Relaxed structures from a DFT study of the aqueous equilibrium [Zr(H3SiO4)(OH)3(H2O)2] ⇌ [Zr(H3SiO4)(OH)4(H2O)]⁻ + H⁺; ligand, in any protonation state: silicate

They can include metastable forms and fragments. Learned potentials proposed many of the starting structures.

A dissolved species (10 H, 9 O, 1 Si and 1 Zr atoms, singlet), relaxed in B3LYP-D4 in a continuum of water:
21
pbc="F F F"
Zr 0.78 -0.964 -0.36
O -0.166 0.868 -0.47
Si -0.271 2.244 0.357
O -1.822 2.558 0.834
O 0.739 2.184 1.65
O 0.177 3.579 -0.495
O 2.11 -0.779 -1.848
O -0.864 -1.556 -1.932
O 0.986 -2.931 -0.027
O 1.847 -0.236 1.223
O -1.074 -1.305 1.096
H -2.319 1.828 1.23
H 1.255 1.334 1.673
H -0.401 3.876 -1.213
H 2.335 0.038 -2.315
H -1.295 -2.419 -1.83
H -1.579 -0.915 -2.076
H 0.514 -3.632 0.44
H 2.305 -0.793 1.868
H -1.87 -0.766 0.963
H -1.386 -2.214 1.23

A dissolved species (8 H, 8 O, 1 Si and 1 Zr atoms, singlet), relaxed in B3LYP-D4 in a continuum of water:
18
pbc="F F F"
Zr -1.202 1.119 0.361
O -0.303 -0.211 -0.88
Si 0.848 -1.256 -1.269
O 0.304 -2.725 -1.752
O 1.75 -0.808 -2.561
O 1.766 -1.38 0.105
O 0.272 0.042 1.856
O -0.184 2.768 0.883
O -2.62 0.521 1.64
O -2.401 1.972 -0.974
H -0.25 -3.232 -1.14
H 2.15 0.074 -2.557
H 2.499 -2.013 0.153
H 0.981 -0.489 1.42
H 0.691 0.549 2.568
H 0.505 2.766 1.564
H -2.449 0.09 2.49
H -2.358 2.214 -1.909

A dissolved species (12 H, 10 O, 1 Si and 1 Zr atoms, singlet), relaxed in B3LYP-D4 in a continuum of water:
24
pbc="F F F"
Zr -0.402 -0.95 0.229
O 0.126 0.796 -0.812
Si -0.456 2.162 -1.429
O -0.022 2.434 -2.995
O 0.102 3.491 -0.619
O -2.095 2.095 -1.422
O 1.015 -2.571 1.319
O 2.167 -0.86 -0.632
O -2.285 -0.292 -0.318
O 0.621 0.363 1.866
O -0.429 -2.379 -1.187
O -1.387 -1.681 1.879
H 0.065 3.465 0.349
H 2.821 -0.668 0.057
H -2.382 1.222 -1.024
H -2.244 -1.327 2.152
H 0.255 -3.056 -1.289
H 1.944 -2.341 1.48
H 1.365 0.921 1.588
H 0.894 2.693 -3.175
H 1.878 0.017 -0.957
H -3.075 -0.712 0.05
H 0.633 -2.765 2.191
H 0.889 -0.059 2.699

A dissolved species (10 H, 9 O, 1 Si and 1 Zr atoms, singlet), relaxed in B3LYP-D4 in a continuum of water:
21
pbc="F F F"
Zr 0.261 -0.302 -1.236
O -0.676 0.72 0.292
Si -1.597 0.414 1.576
O -2.119 -1.141 1.514
O -2.96 1.333 1.667
O -0.798 0.721 2.99
O -0.775 0.375 -2.812
O -0.837 -1.946 -0.716
O 1.758 -1.192 -2.23
O 1.715 -0.766 0.598
O 1.597 1.626 -1.285
H 2.555 1.512 -1.391
H -1.736 -1.626 0.735
H 2.614 -1.061 0.383
H -1.603 0.874 -2.78
H 2.653 -1.508 -2.048
H 0.105 0.379 3.072
H -0.593 -2.852 -0.953
H -2.86 2.268 1.897
H 1.481 2.265 -0.563
H 1.816 -0.092 1.288

A dissolved species (10 H, 9 O, 1 Si and 1 Zr atoms, singlet), relaxed in B3LYP-D4 in a continuum of water:
21
pbc="F F F"
Zr -0.246 -0.547 -0.041
O -1.042 0.182 1.793
Si -0.919 1.768 1.448
O -0.251 1.612 -0.024
O -2.34 2.605 1.49
O -0.042 2.65 2.532
O 2.037 -0.151 0.104
O 0.211 0.259 -2.226
O 0.228 -2.139 1.172
O 0.49 -2.341 -1.41
O -2.073 -0.959 -0.765
H -3.054 2.278 0.923
H 2.425 0.55 -0.444
H -2.268 -1.238 -1.67
H 0.1 -1.982 2.118
H 0.854 -3.05 -0.854
H 0.21 1.222 -2.086
H 0.869 2.364 2.691
H 1.056 0.055 -2.66
H 1.109 -2.233 -2.15
H 2.646 -0.905 0.059

A dissolved species (8 H, 8 O, 1 Si and 1 Zr atoms, singlet), relaxed in B3LYP-D4 in a continuum of water:
18
pbc="F F F"
Zr 0.407 -0.757 0.003
O 0.343 1.377 -0.134
Si -0.505 1.402 -1.522
O -0.619 -0.218 -1.733
O 0.195 2.21 -2.774
O -1.954 2.183 -1.447
O -1.389 -0.254 1.409
O 2.225 -1.175 -0.698
O -0.381 -2.581 0.201
O 1.439 -0.499 2.037
H -1.419 0.599 1.872
H 1.012 0.02 2.739
H 2.732 -1.995 -0.625
H -2.56 1.91 -0.743
H -1.251 -2.961 0.378
H 1.079 1.923 -3.046
H -1.736 -0.918 2.026
H 2.382 -0.267 2.056

A dissolved species (10 H, 9 O, 1 Si and 1 Zr atoms, singlet), relaxed in B3LYP-D4 in a continuum of water:
21
pbc="F F F"
Zr -0.092 -0.139 1.26
O -0.177 1.509 0.053
Si 0.345 1.76 -1.449
O 1.842 1.129 -1.66
O -0.778 0.991 -2.403
O 0.501 3.33 -1.893
O -0.104 -2.353 1.906
O -1.933 -0.182 2.076
O -1.252 -1.102 -0.632
O 1.573 -0.812 0.236
O 0.83 0.634 2.863
H -0.619 0.924 -3.357
H -0.897 -1.956 -0.927
H -2.693 -0.769 1.97
H 1.771 0.851 2.918
H 1.731 -1.711 -0.083
H -0.936 -2.789 2.148
H -0.3 3.864 -2.003
H 1.962 0.349 -1.055
H 0.441 -3.016 1.452
H -1.215 -0.513 -1.42

A dissolved species (12 H, 10 O, 1 Si and 1 Zr atoms, singlet), relaxed in B3LYP-D4 in a continuum of water:
24
pbc="F F F"
Zr -0.576 -0.876 -0.141
O 1.693 2.281 -0.275
Si 2.198 0.975 0.63
O 0.843 0.208 0.998
O 3.209 -0.001 -0.214
O 3.096 1.508 1.9
O 1.224 -1.642 -0.864
O -1.612 0.192 1.795
O -2.955 -0.732 -0.286
O -0.927 -2.547 0.934
O -1.209 -1.319 -2.059
O -0.788 1.312 -0.945
H -0.558 -1.33 -2.773
H 0.035 1.848 -0.836
H -2.303 0.852 1.624
H -1.694 -2.657 1.514
H 1.184 -2.231 -1.631
H 2.763 2.261 2.41
H -3.495 -1.094 0.436
H -3.236 -1.187 -1.097
H 2.343 2.825 -0.744
H -0.829 0.694 2.088
H -1.06 1.399 -1.872
H 2.653 -0.739 -0.595

A dissolved species (10 H, 9 O, 1 Si and 1 Zr atoms, singlet), relaxed in B3LYP-D4 in a continuum of water:
21
pbc="F F F"
Zr 0.131 0.426 -0.977
O 1.378 -0.009 0.57
Si 1.481 -1.036 1.809
O 2.926 -1.821 1.879
O 1.484 -0.29 3.277
O 0.238 -2.105 1.7
O -1.682 0.823 -2.391
O -1.329 1.362 0.652
O -1.018 -1.228 -0.52
O 0.481 2.382 -1.287
O 1.241 -0.288 -2.49
H 3.171 -2.371 1.121
H 0.709 0.243 3.507
H -2.501 0.313 -2.281
H -1.951 1.741 -2.558
H -2.085 0.835 0.955
H -1.656 2.267 0.535
H -1.984 -1.278 -0.525
H -0.346 -1.917 0.914
H -0.061 3.176 -1.191
H 1.374 -1.223 -2.698

A dissolved species with 12 outer waters (34 H, 21 O, 1 Si and 1 Zr atoms, singlet), relaxed in B3LYP-D4 in a continuum of water:
57
pbc="F F F"
Zr 1.704 -0.432 0.119
O 0.551 1.248 0.231
Si 0.478 2.7 0.9
O -1.016 3.02 1.516
O 1.575 2.756 2.144
O 0.79 3.875 -0.202
O 2.504 0.038 -1.693
O -0.233 -1.138 -0.925
O 2.434 -2.339 0.244
O 2.987 0.533 1.402
O 0.487 -1.124 1.947
H -1.321 2.255 2.069
H 2.231 2.014 2.05
H 0.979 3.517 -1.105
H 2.259 0.91 -2.064
H -0.352 -2.077 -1.22
H -0.518 -0.511 -1.644
H 2.321 -2.993 0.948
H 3.678 0.073 1.897
H -0.201 -0.485 2.267
H 0.036 -1.999 1.816
O 2.014 -1.627 -3.755
H 2.182 -0.989 -3.006
H 1.086 -1.488 -3.993
O 2.17 -3.818 -2.046
H 2.139 -3.115 -2.738
H 2.362 -3.309 -1.217
O -2.644 -0.643 0.537
H -3.299 -1.314 0.297
H -1.808 -0.92 0.1
O -0.964 0.879 -2.547
H -1.607 1.306 -1.929
H -1.451 0.717 -3.388
O -0.608 -3.551 1.452
H -1.543 -3.612 1.699
H -0.592 -3.689 0.477
O -2.715 1.885 -0.641
H -2.229 2.42 0.017
H -2.808 1.008 -0.204
O -0.411 -3.775 -1.324
H -1.022 -4.225 -1.927
H 0.511 -3.939 -1.668
O 1.245 2.503 -2.56
H 0.421 1.958 -2.648
H 1.367 2.936 -3.417
O -1.463 0.626 2.714
H -1.645 0.644 3.683
H -2.177 0.15 2.248
O -1.441 1.11 5.388
H -0.664 1.698 5.213
H -1.093 0.385 5.929
O 0.607 2.824 4.735
H 0.967 2.776 3.817
H 1.384 2.816 5.313
O -2.223 0.345 -4.943
H -3.145 0.062 -4.837
H -2.273 1.12 -5.524

A dissolved species with 12 outer waters (34 H, 21 O, 1 Si and 1 Zr atoms, singlet), relaxed in B3LYP-D4 in a continuum of water:
57
pbc="F F F"
Zr 1.269 -0.865 0.962
O 0.429 1.005 1.049
Si 0.732 2.468 1.642
O -0.595 3.05 2.438
O 2.023 2.392 2.657
O 1.132 3.554 0.474
O 2.095 -0.519 -0.872
O -0.731 -1.575 0.124
O 1.705 -2.847 1.202
O 2.796 -0.138 2.113
O 0.016 -1.116 2.926
H -1.191 2.323 2.75
H 2.464 1.503 2.61
H 0.394 3.844 -0.136
H 2.492 0.375 -1.001
H -0.836 -2.199 -0.646
H -1.513 -0.961 0.156
H 1.407 -3.473 1.876
H 3.413 -0.694 2.608
H -0.684 -0.422 3.02
H -0.478 -1.971 2.912
O -1.999 0.775 2.955
H -2.739 0.686 3.574
H -2.368 0.592 2.056
O -2.186 5.004 1.318
H -3.109 4.731 1.425
H -1.657 4.31 1.781
O 2.594 -2.249 -2.838
H 2.487 -1.56 -2.123
H 3.501 -2.165 -3.165
O 2.971 2.13 -1.171
H 2.338 2.683 -0.661
H 2.848 2.401 -2.093
O -0.859 -3.381 -1.831
H -1.548 -4.057 -1.739
H 0.005 -3.825 -1.593
O -0.945 4.277 -1.051
H -1.335 3.407 -1.303
H -1.505 4.599 -0.307
O -1.389 -3.381 2.265
H -2.334 -3.349 2.477
H -1.305 -2.908 1.411
O 0.113 0.413 -2.664
H 0.74 0.094 -1.977
H -0.022 -0.379 -3.235
O 1.588 -4.235 -1.165
H 2.063 -3.646 -1.794
H 1.667 -3.768 -0.294
O 0.085 -1.995 -4.064
H -0.388 -2.534 -3.392
H 1.028 -2.106 -3.808
O -1.956 1.768 -1.663
H -2.627 1.828 -2.36
H -1.207 1.236 -2.06
O -2.735 0.185 0.38
H -3.631 -0.139 0.203
H -2.525 0.823 -0.355

A dissolved species (9 H, 9 O, 1 Si and 1 Zr atoms, charge -1, singlet), relaxed in B3LYP-D4 in a continuum of water:
20
pbc="F F F"
Zr 1.185 -0.609 0.108
O -2.048 1.517 -1.274
Si -2.017 -0.115 -0.97
O -0.519 -0.676 -1.118
O -2.588 -0.455 0.533
O -3.127 -0.772 -1.996
O 2.55 -0.233 1.612
O 0.426 1.715 0.388
O -0.247 -0.832 1.663
O 1.706 -2.523 -0.308
O 2.362 0.349 -1.269
H 2.511 1.296 -1.392
H 2.339 -0.296 2.553
H -3.074 -0.531 -2.932
H 2.468 -2.959 0.099
H -0.035 -0.532 2.557
H 1.101 2.387 0.199
H -1.801 -0.623 1.137
H 0.098 1.92 1.279
H -1.288 1.972 -0.869

A dissolved species (7 H, 8 O, 1 Si and 1 Zr atoms, charge -1, singlet), relaxed in B3LYP-D4 in a continuum of water:
17
pbc="F F F"
Zr 0.445 -0.899 1.221
O -0.017 0.874 0.215
Si -0.437 1.449 -1.22
O -1.778 2.418 -1.212
O -0.706 0.201 -2.259
O 0.77 2.44 -1.756
O -0.999 -0.569 2.614
O 0.825 -2.772 1.909
O 2.304 -0.228 1.697
O 0.029 -1.741 -0.643
H 0.627 2.918 -2.586
H 0.875 -3.679 1.585
H 0.08 -2.699 -0.76
H 2.544 0.686 1.484
H -1.468 0.278 2.619
H -2.636 1.985 -1.089
H -0.458 -0.664 -1.818

A dissolved species (9 H, 9 O, 1 Si and 1 Zr atoms, charge -1, singlet), relaxed in B3LYP-D4 in a continuum of water:
20
pbc="F F F"
Zr 0.13 -1.338 0.22
O -0.115 0.385 1.301
Si -0.267 1.977 0.955
O -1.645 2.59 1.655
O -0.192 2.142 -0.639
O 0.863 2.873 1.784
O -1.376 -2.364 1.101
O 1.524 0.182 -0.99
O 1.744 -2.045 1.21
O 0.315 -2.461 -1.459
O -1.396 -0.129 -1.151
H -2.478 2.17 1.395
H 0.266 -2.234 -2.397
H 0.99 1.042 -1.013
H -1.722 -3.204 0.77
H 2.35 -2.717 0.868
H -1.418 -0.394 -2.083
H 1.783 2.759 1.507
H -1.056 0.827 -1.124
H 1.699 -0.063 -1.911

A dissolved species (9 H, 9 O, 1 Si and 1 Zr atoms, charge -1, singlet), relaxed in B3LYP-D4 in a continuum of water:
20
pbc="F F F"
Zr 1.244 -0.638 0.131
O -1.953 1.646 -1.042
Si -1.945 -0.01 -0.93
O -0.451 -0.568 -1.112
O -2.553 -0.519 0.51
O -3.04 -0.528 -2.048
O 2.628 -0.195 1.577
O 0.497 1.671 0.574
O -0.22 -1.004 1.626
O 1.863 -2.527 -0.249
O 2.325 0.329 -1.34
H 1.918 0.666 -2.149
H 2.638 0.558 2.183
H -2.966 -0.169 -2.944
H 1.567 -3.295 0.259
H 0.007 -0.874 2.557
H 1.179 2.336 0.384
H -1.781 -0.75 1.111
H 0.226 1.835 1.492
H -1.183 2.035 -0.589

A dissolved species (9 H, 9 O, 1 Si and 1 Zr atoms, charge -1, singlet), relaxed in B3LYP-D4 in a continuum of water:
20
pbc="F F F"
Zr 0.023 -1.064 0.014
O 0.786 0.753 0.756
Si -0.03 2.119 0.998
O -0.634 2.638 -0.448
O 0.819 3.366 1.659
O -1.223 1.841 2.105
O 1.316 -2.293 1.004
O 1.831 -1.143 -1.522
O -1.441 -0.805 1.456
O -0.977 -2.601 -0.918
O -0.688 0.205 -1.529
H -0.75 1.843 -1.042
H 1.423 3.85 1.077
H -1.495 0.889 2.046
H 2.135 -2.725 0.729
H 2.387 -1.937 -1.558
H 1.637 -0.904 -2.442
H -2.238 -1.352 1.443
H -1.688 -2.51 -1.565
H -1.193 -0.17 -2.263

A dissolved species (7 H, 8 O, 1 Si and 1 Zr atoms, charge -1, singlet), relaxed in B3LYP-D4 in a continuum of water:
17
pbc="F F F"
Zr 0.488 -0.102 -1.206
O -1.294 0.057 -0.106
Si -1.414 0.241 1.488
O -0.68 1.655 1.917
O -0.716 -1.071 2.212
O -2.933 0.396 2.101
O 0.795 -1.741 0.022
O -0.542 -0.245 -2.948
O 0.885 1.736 -0.339
O 2.338 -0.237 -1.971
H 3.298 -0.269 -1.903
H 1.772 2.106 -0.449
H -3.471 -0.406 2.172
H -0.09 -0.364 -3.795
H 1.666 -2.162 0.004
H -0.083 -1.497 1.579
H -0.02 1.902 1.22

A dissolved species (9 H, 9 O, 1 Si and 1 Zr atoms, charge -1, singlet), relaxed in B3LYP-D4 in a continuum of water:
20
pbc="F F F"
Zr -0.967 -0.912 0.437
O 0.856 -0.137 1.003
Si 1.872 0.978 0.384
O 3.319 0.194 0.141
O 1.21 1.595 -0.941
O 2.255 2.141 1.516
O -1.821 -0.838 2.259
O 0.139 -0.711 -1.683
O -2.674 -0.934 -0.725
O -0.533 -2.875 0.353
O -1.238 1.353 -0.101
H 4.049 0.726 -0.208
H 1.578 2.815 1.677
H -2.762 -0.957 2.445
H -0.468 -0.668 -2.438
H 0.599 0.187 -1.634
H -3.092 -1.797 -0.864
H -0.049 -3.33 -0.349
H -0.348 1.639 -0.51
H -1.927 1.532 -0.759

A dissolved species (9 H, 9 O, 1 Si and 1 Zr atoms, charge -1, singlet), relaxed in B3LYP-D4 in a continuum of water:
20
pbc="F F F"
Zr 0.044 -1.061 0.13
O 0.828 0.834 0.61
Si 0.009 2.212 0.752
O -1.122 2.045 1.942
O -0.676 2.575 -0.706
O 0.88 3.525 1.233
O 1.442 -2.157 1.13
O 1.719 -1.277 -1.537
O -1.303 -0.657 1.654
O -1.01 -2.699 -0.528
O -0.818 0.026 -1.473
H -1.368 1.086 2.014
H -0.836 1.718 -1.194
H 1.468 3.931 0.58
H 2.267 -2.575 0.854
H 1.443 -1.144 -2.458
H 2.288 -2.062 -1.533
H -2.098 -1.2 1.749
H -1.794 -2.686 -1.093
H -1.363 -0.432 -2.126

A dissolved species with 12 outer waters (33 H, 21 O, 1 Si and 1 Zr atoms, charge -1, singlet), relaxed in B3LYP-D4 in a continuum of water:
56
pbc="F F F"
Zr 1.186 -0.776 0.464
O -1.698 1.214 -2.366
Si -1.565 -0.253 -1.611
O -0.048 -0.584 -1.206
O -2.461 -0.218 -0.214
O -2.177 -1.366 -2.638
O 2.175 -0.699 2.322
O 0.78 1.546 0.874
O -0.665 -0.881 1.58
O 1.494 -2.769 0.242
O 2.81 -0.041 -0.528
H 2.939 0.855 -0.9
H 1.677 -0.835 3.139
H -3.004 -1.157 -3.155
H 2.368 -3.124 0.519
H -0.81 -1.79 1.901
H 1.606 2.029 1.144
H -1.877 -0.484 0.567
H 0.13 1.665 1.614
H -1.067 1.914 -2.056
O -4.765 -1.622 0.012
H -3.922 -1.102 -0.057
H -5.142 -1.38 0.872
O -4.39 -0.754 -4.033
H -4.223 0.208 -4.161
H -5.128 -0.807 -3.378
O 3.119 2.802 1.434
H 3.654 2.121 1.922
H 3.113 3.594 1.99
O -6.354 -1.006 -2.112
H -5.813 -1.195 -1.302
H -6.805 -0.169 -1.924
O -1.099 1.386 2.825
H -1.012 0.438 2.513
H -0.711 1.403 3.712
O 5.11 -1.021 0.466
H 4.292 -0.665 0.021
H 5.129 -0.502 1.295
O 4.354 0.699 2.605
H 4.62 0.753 3.534
H 3.511 0.138 2.584
O 0.188 2.916 -1.406
H 0.322 2.479 -0.527
H -0.115 3.815 -1.205
O 3.081 2.69 -1.373
H 3.184 2.86 -0.412
H 2.13 2.85 -1.537
O 4.105 -3.523 0.996
H 4.515 -2.63 0.856
H 4.13 -3.658 1.955
O -0.477 -3.849 1.833
H 0.272 -3.543 1.26
H -0.057 -4.121 2.662
O -3.562 1.891 -4.233
H -4.169 2.536 -3.839
H -2.878 1.725 -3.538

A dissolved species with 12 outer waters (33 H, 21 O, 1 Si and 1 Zr atoms, charge -1, singlet), relaxed in B3LYP-D4 in a continuum of water:
56
pbc="F F F"
Zr 1.398 -0.645 0.308
O -2.261 1.033 -1.743
Si -1.735 -0.39 -1.099
O -0.134 -0.528 -1.078
O -2.269 -0.48 0.468
O -2.399 -1.576 -2.009
O 2.798 -0.712 1.909
O 0.755 1.423 1.129
O -0.06 -1.267 1.687
O 2.044 -2.446 -0.408
O 2.669 0.619 -0.798
H 3.033 0.28 -1.646
H 3.501 -0.039 1.827
H -3.384 -1.552 -2.16
H 2.763 -2.883 0.088
H 0.069 -1.137 2.637
H 1.054 2.216 0.64
H -1.538 -0.787 1.085
H 0.699 1.639 2.099
H -1.83 1.881 -1.445
O 1.63 3.027 -0.956
H 2.311 3.71 -0.869
H 2.107 2.142 -1.002
O 0.565 1.831 3.77
H 1.144 2.537 4.095
H 0.987 0.985 4.074
O -4.711 0.199 1.381
H -3.791 -0.04 1.095
H -4.714 0.092 2.344
O -5.053 -1.388 -2.431
H -5.07 -0.42 -2.616
H -5.512 -1.486 -1.562
O 4.613 1.37 0.909
H 3.928 1.152 0.22
H 4.359 2.244 1.241
O -4.759 1.353 -2.792
H -3.832 1.304 -2.449
H -4.671 1.618 -3.72
O -6.237 -1.636 0.055
H -7.155 -1.325 0.059
H -5.735 -0.964 0.585
O 4.011 -3.113 1.637
H 3.63 -2.207 1.805
H 4.926 -2.951 1.367
O 3.608 -0.343 -3.273
H 4.554 -0.55 -3.24
H 3.153 -1.224 -3.266
O 2.193 -2.67 -3.058
H 2.666 -3.484 -3.285
H 2.14 -2.663 -2.059
O 1.651 -0.589 4.277
H 2.3 -0.71 4.985
H 2.162 -0.664 3.414
O -1.103 3.349 -1.05
H -1.348 3.601 -0.146
H -0.121 3.263 -1.03
